Relaxed point defects in Cd2TaNa3O6 (C2/m)

Each is one defect in a periodic cell, named by the atoms that it adds and removes. Nearby atoms may have rearranged, and its site needn't be the most stable one. Unless it was free, the lattice is the bulk crystal's, which may come from another functional.

One interstitial H atom (Cd12HNa18O36Ta6, charge +1), loosely relaxed in r2SCAN+rVV10:
73
Lattice="0 -9.7428 0 -8.4827 -4.8714 0.0362 3.8255 0 -10.7633" pbc="T T T"
Cd 3.823 -1.641 -10.754
Cd -4.651 -12.991 -10.712
Cd 1.043 -3.237 -10.748
O -3.823 -11.173 -9.561
O -0.629 -9.75 -9.609
O -3.817 -8.32 -9.569
O 1.841 -8.326 -9.581
O -0.995 -6.299 -9.586
O 2.187 -4.878 -9.635
O -0.996 -3.448 -9.592
O 1.834 -1.428 -9.578
O -3.451 -4.883 -9.403
H -3.155 -4.873 -8.468
Na 0.064 -8.094 -8.064
Na 2.859 -6.535 -8.079
Na 0.012 -4.873 -8.057
Na 2.867 -3.221 -8.078
Na 0.064 -1.66 -8.06
Na -2.733 -12.663 -8.023
Na 2.752 -9.756 -8.02
Na -2.806 -9.748 -8.045
Na -2.734 -6.831 -8.033
O -2.164 -4.872 -6.7
O -4.573 -13.175 -6.588
O -1.737 -11.17 -6.562
O -1.734 -8.33 -6.568
O -4.574 -6.326 -6.579
O 1.08 -6.307 -6.576
O 1.086 -3.449 -6.581
O -4.93 -9.747 -6.517
O 0.731 -9.746 -6.541
Cd -3.749 -11.363 -5.357
Ta -0.905 -9.747 -5.365
Cd -3.744 -8.13 -5.355
Cd 1.909 -8.121 -5.392
Cd -0.93 -6.488 -5.423
Ta -3.75 -4.875 -5.439
Ta 1.909 -4.875 -5.402
Cd -0.923 -3.262 -5.417
Cd 1.905 -1.63 -5.391
O 0.244 -4.877 -4.258
O -2.902 -3.461 -4.251
O -5.76 -11.171 -4.172
O -2.561 -9.747 -4.217
O -5.755 -8.317 -4.176
O -0.098 -8.313 -4.205
O -2.906 -6.282 -4.246
O -5.374 -4.874 -4.246
O -0.1 -1.432 -4.199
Na -4.698 -12.941 -2.733
Na -4.684 -9.752 -2.691
Na 0.901 -9.747 -2.665
Na -1.858 -8.086 -2.693
Na -4.701 -6.554 -2.734
Na 0.932 -6.535 -2.737
Na -1.836 -4.878 -2.739
Na 0.939 -3.23 -2.732
Na -1.862 -1.67 -2.697
O -3.63 -11.189 -1.176
O -6.827 -9.751 -1.151
O -3.628 -8.319 -1.181
O -0.806 -6.309 -1.196
O -3.984 -4.881 -1.202
O -0.805 -3.455 -1.201
O -6.505 -13.235 -1.094
O -1.143 -9.749 -1.132
O -6.51 -6.269 -1.086
Ta -5.515 -4.879 -0.052
Cd -5.647 -11.361 -0.01
Ta -2.82 -9.751 -0.001
Cd -5.642 -8.139 -0.009
Cd -2.783 -6.523 0.012
Ta 0.011 -4.88 -0.033

One interstitial H atom (Cd12HNa18O36Ta6, charge -1), relaxed in r2SCAN+rVV10:
73
Lattice="0 -9.7428 0 -8.4827 -4.8714 0.0362 3.8255 0 -10.7633" pbc="T T T"
Cd -1.817 -8.125 -10.651
O -0.477 -10.003 -9.588
O -4.15 -8.336 -9.55
O 1.822 -8.349 -9.579
O -0.876 -6.032 -9.571
O 2.08 -4.935 -9.62
O -3.45 -4.838 -9.597
O -1.009 -3.341 -9.573
O 1.92 -1.475 -9.583
O -3.882 -11.161 -9.549
H -1.851 -8.131 -8.904
Na -2.783 -12.916 -8.074
Na 0.034 -8.153 -8.066
Na -2.749 -6.469 -8.079
Na 2.83 -6.549 -8.102
Na -5.565 -4.885 -8.081
Na 0.098 -4.815 -8.059
Na 2.792 -3.203 -8.065
Na -2.86 -9.705 -8.039
Na 0.072 -1.723 -8.034
O -4.567 -13.186 -6.545
O -1.738 -11.169 -6.529
O 0.729 -9.761 -6.504
O -4.931 -9.744 -6.498
O -4.554 -6.301 -6.536
O 1.097 -6.302 -6.538
O -2.09 -4.858 -6.508
O 1.094 -3.438 -6.529
O -1.732 -8.317 -6.424
Cd -3.743 -11.366 -5.358
Cd 1.91 -8.13 -5.374
Ta -3.742 -4.872 -5.367
Ta -6.566 -9.754 -5.326
Ta -0.913 -9.753 -5.334
Cd -3.744 -8.127 -5.34
Cd -6.562 -6.492 -5.324
Cd -0.912 -6.491 -5.344
Cd -0.914 -3.247 -5.345
O -5.748 -11.167 -4.152
O -2.562 -9.773 -4.18
O -5.74 -8.315 -4.153
O -0.07 -8.322 -4.161
O -2.936 -6.297 -4.179
O -5.383 -4.868 -4.204
O 0.273 -4.875 -4.215
O -2.925 -3.44 -4.192
O -0.077 -1.444 -4.155
Na -4.698 -12.913 -2.67
Na -4.7 -6.528 -2.651
Na -1.94 -4.885 -2.659
Na -1.846 -1.696 -2.666
Na -7.533 -11.405 -2.62
Na -4.693 -9.746 -2.64
Na -7.522 -8.085 -2.63
Na -1.86 -8.103 -2.643
Na -7.528 -4.869 -2.61
O -0.855 -3.475 -1.251
O -6.476 -13.122 -1.19
O -3.605 -11.191 -1.234
O -1.123 -9.773 -1.177
O -0.876 -6.337 -1.213
O -4.019 -4.821 -1.216
O -6.858 -9.704 -1.089
O -3.669 -8.351 -1.14
O -6.432 -6.308 -1.126
Cd -5.685 -11.331 0.009
Ta -2.802 -9.809 0.013
Cd -0.002 -8.118 -0.023
Cd -8.438 -6.493 0.007
Cd -2.849 -6.531 -0.019
Ta -0.066 -4.857 0.001
Ta -5.608 -4.822 0.016
Cd -2.827 -3.248 0.003

One interstitial H atom (Cd12HNa18O36Ta6, atomic moments summing to 0.7 μB), loosely relaxed in r2SCAN+rVV10:
73
Lattice="0 -9.7428 0 -8.4827 -4.8714 0.0362 3.8255 0 -10.7633" pbc="T T T"
O -0.591 -9.82 -9.597
O 1.827 -8.321 -9.581
O -0.97 -6.221 -9.57
O -3.468 -4.859 -9.591
O 2.15 -4.888 -9.608
O -1.007 -3.414 -9.566
O 1.848 -1.435 -9.576
O -3.855 -11.167 -9.546
O -3.936 -8.312 -9.547
H -1.843 -8.221 -8.808
Na 2.851 -6.545 -8.077
Na 0.068 -4.864 -8.068
Na 2.843 -3.195 -8.072
Na 0.045 -1.671 -8.055
Na -2.776 -12.947 -8.045
Na -2.922 -9.779 -7.963
Na 0.103 -8.103 -8.022
Na -2.788 -6.468 -8.042
Na -5.591 -4.875 -8.044
O 1.096 -6.309 -6.55
O 1.095 -3.447 -6.557
O -4.562 -13.186 -6.537
O -1.74 -11.179 -6.535
O 0.734 -9.753 -6.512
O -4.923 -9.747 -6.503
O -1.735 -8.322 -6.51
O -4.563 -6.301 -6.529
O -2.097 -4.866 -6.506
Ta -0.914 -9.754 -5.354
Cd -0.918 -6.495 -5.364
Ta -3.744 -4.87 -5.352
Cd -0.912 -3.254 -5.364
Cd -6.568 -12.996 -5.33
Cd -3.747 -11.371 -5.341
Ta -6.569 -9.746 -5.341
Cd -3.74 -8.12 -5.349
Cd -6.569 -6.496 -5.338
O -5.75 -11.166 -4.157
O -2.563 -9.752 -4.198
O -5.745 -8.314 -4.165
O -0.09 -8.313 -4.186
O -2.928 -6.297 -4.172
O -5.388 -4.869 -4.193
O 0.271 -4.876 -4.224
O -2.922 -3.441 -4.175
O -0.095 -1.437 -4.176
Na -4.698 -12.931 -2.667
Na -4.673 -9.743 -2.675
Na 0.942 -9.744 -2.681
Na -1.865 -8.08 -2.677
Na -4.703 -6.523 -2.67
Na -1.896 -4.873 -2.671
Na 0.955 -3.22 -2.694
Na -1.863 -1.685 -2.676
Na -7.524 -11.4 -2.648
O -6.474 -13.168 -1.171
O -3.633 -11.177 -1.183
O -1.162 -9.749 -1.163
O -3.649 -8.323 -1.164
O -0.834 -6.309 -1.189
O -4.01 -4.852 -1.16
O -0.826 -3.455 -1.199
O -6.841 -9.727 -1.105
O -6.465 -6.303 -1.147
Cd -8.478 -12.988 0.032
Cd -5.662 -11.353 0.025
Ta -2.804 -9.76 0.003
Cd -5.644 -8.118 -0.005
Cd -8.471 -6.493 0.024
Cd -2.834 -6.5 0
Ta -0.025 -4.874 -0.002
Ta -5.642 -4.844 0.015
Cd -2.825 -3.246 0.009
